Relaxed surfaces of HgNi8O9 (R-3m)

Miller indices refer to the conventional cell with roughly a = 3.0 Å, c = 68.5 Å. A slab's termination, or an adsorbate's site, needn't be the most stable one. Unless it was free, the lattice is the bulk crystal's, which may come from another functional.

A (1 0 -1 19) slab (5 Hg, 40 Ni and 45 O atoms, net moment 0.3 μB), relaxed in r2SCAN+U with the first 36 atoms held:
90
Lattice="2.998 0 0 -1.499 28.1235 0 0 0 23.7358" pbc="T T F"
Hg 1.499 1.518 10.347
O 0 4.66 11.283
Ni 1.499 6.016 11.372
O 0 7.504 11.366
Ni 1.499 8.975 11.374
O 0 10.448 11.379
Ni 1.499 11.92 11.384
O 0 13.393 11.389
Ni 1.499 14.866 11.395
O 0 16.339 11.4
Ni 1.499 17.812 11.405
O 0 19.284 11.411
Ni 1.499 20.757 11.416
O 0 22.23 11.421
Ni 1.499 23.703 11.427
O 0 25.173 11.434
Ni 1.499 26.662 11.428
O 0 28.017 11.518
Hg 0 3.036 12.453
O 1.499 6.178 13.389
Ni 1.499 0.056 13.534
Ni 0 7.534 13.479
O 1.499 9.022 13.473
Ni 0 10.493 13.48
O 1.499 11.966 13.485
Ni 0 13.438 13.491
O 1.499 14.911 13.496
Ni 0 16.384 13.501
O 1.499 17.857 13.506
Ni 0 19.33 13.512
O 1.499 20.802 13.517
Ni 0 22.275 13.522
O 1.499 23.748 13.528
Ni 0 25.221 13.533
O 1.499 26.691 13.54
O 0 1.412 13.624
O 0 1.695 6.978
Ni 1.499 2.982 7.2
O 0 4.506 7.202
Ni 1.499 5.97 7.23
O 0 7.469 7.211
Ni 1.499 8.922 7.24
O 0 10.417 7.221
Ni 1.499 11.869 7.249
O 0 13.359 7.232
O 0 16.294 7.241
O 0 19.221 7.249
Ni 1.499 14.807 7.26
Ni 1.499 17.733 7.272
Ni 1.499 20.633 7.297
O 0 22.15 7.276
Ni 1.499 23.52 7.29
O 0 24.711 7.259
Hg 1.499 28.084 8.003
O 1.499 3.147 9.187
Ni 0 25.158 9.22
Ni 0 4.499 9.272
O 1.499 6.011 9.274
Ni 0 7.47 9.278
O 1.499 8.962 9.291
Ni 0 10.42 9.286
O 1.499 11.907 9.304
Ni 0 13.366 9.298
O 1.499 14.847 9.314
Ni 0 16.306 9.311
O 1.499 17.783 9.322
Ni 0 19.244 9.33
O 1.499 20.708 9.329
O 1.499 26.507 9.285
Ni 0 22.194 9.358
O 1.499 23.625 9.358
Hg 1.499 4.609 14.709
Ni 1.499 9.156 15.515
O 0 10.568 15.544
Ni 1.499 12.053 15.527
Ni 1.499 14.959 15.544
O 1.499 0.068 15.612
Ni 0 1.595 15.597
O 0 7.915 15.569
O 0 13.482 15.564
O 0 16.406 15.57
Ni 1.499 17.889 15.555
O 0 19.342 15.579
Ni 1.499 20.83 15.566
O 0 22.284 15.591
Ni 1.499 23.777 15.575
O 0 25.232 15.604
Ni 1.499 26.729 15.584
O 1.499 2.898 15.789
Hg 0 6.229 17.204

A (1 0 -1 22) slab (6 Hg, 48 Ni and 54 O atoms), relaxed in r2SCAN+U with the first 40 atoms held:
108
Lattice="2.998 0 0 0 29.7163 0 0 0 25.5281" pbc="T T F"
O 0 24.599 10.485
Ni 1.499 25.958 10.478
Ni 0 18.503 11.063
O 1.499 19.862 11.057
O 1.499 17.019 11.175
Ni 0 15.552 11.272
O 1.499 14.082 11.371
Ni 0 12.613 11.47
O 1.499 11.143 11.569
Ni 0 9.674 11.668
O 1.499 8.204 11.767
Hg 0 23.062 11.767
Ni 0 6.735 11.866
O 1.499 5.265 11.966
Ni 0 3.796 12.065
O 1.499 2.326 12.164
Ni 0 0.857 12.263
O 1.499 29.106 12.36
O 1.499 26.263 12.478
Ni 0 27.621 12.471
Ni 1.499 20.167 13.057
O 0 21.525 13.05
O 0 18.682 13.168
Ni 1.499 17.215 13.265
O 0 15.745 13.365
Ni 1.499 14.276 13.463
O 0 12.807 13.563
Ni 1.499 11.337 13.662
O 0 9.868 13.761
Hg 1.499 24.726 13.761
Ni 1.499 8.398 13.86
O 0 6.929 13.959
Ni 1.499 5.459 14.058
O 0 3.99 14.157
Ni 1.499 2.52 14.256
O 0 1.053 14.353
O 0 27.926 14.471
Ni 1.499 29.285 14.465
O 1.499 23.189 15.044
Ni 0 21.83 15.05
Hg 0 18.357 6.738
O 1.499 16.417 7.032
O 1.499 13.676 7.245
Ni 0 15.103 7.16
O 1.499 10.772 7.428
Ni 0 12.21 7.361
Ni 0 9.305 7.55
O 1.499 7.856 7.623
Ni 0 6.382 7.745
O 1.499 4.927 7.82
Ni 0 3.449 7.943
O 1.499 1.989 8.018
Ni 0 0.506 8.141
O 1.499 28.758 8.217
Ni 0 27.266 8.341
O 1.499 22.946 8.427
O 1.499 25.796 8.417
Ni 0 24.26 8.532
Ni 1.499 16.838 9.068
O 0 18.124 9.057
O 0 15.351 9.211
Ni 1.499 13.879 9.304
O 0 12.417 9.4
Ni 1.499 10.951 9.492
O 0 9.493 9.594
Hg 1.499 21.299 9.603
Ni 1.499 8.021 9.685
O 0 6.562 9.792
Ni 1.499 5.088 9.881
O 0 3.627 9.989
Ni 1.499 2.149 10.079
O 0 0.686 10.184
Ni 1.499 28.921 10.276
O 0 27.457 10.38
O 1.499 20.331 15.148
O 1.499 17.386 15.345
Ni 0 18.867 15.253
Ni 0 15.923 15.449
O 1.499 14.445 15.54
Ni 0 12.984 15.647
O 1.499 11.509 15.737
Ni 0 10.05 15.843
O 1.499 8.579 15.934
Hg 0 26.489 15.925
Ni 0 7.121 16.036
O 1.499 5.655 16.129
Ni 0 4.193 16.224
O 1.499 2.721 16.318
Ni 0 1.234 16.46
O 1.499 29.664 16.471
Ni 1.499 23.528 16.996
O 0 21.992 17.111
O 0 24.841 17.101
Ni 1.499 20.522 17.188
O 0 19.03 17.311
Ni 1.499 17.566 17.387
O 0 16.083 17.51
Ni 1.499 14.623 17.585
O 0 13.145 17.708
Ni 1.499 11.69 17.783
O 0 10.216 17.905
Ni 1.499 8.767 17.979
O 0 7.3 18.1
Ni 1.499 5.863 18.167
O 0 4.396 18.283
Ni 1.499 2.969 18.368
O 0 1.656 18.496
Hg 1.499 29.433 18.791
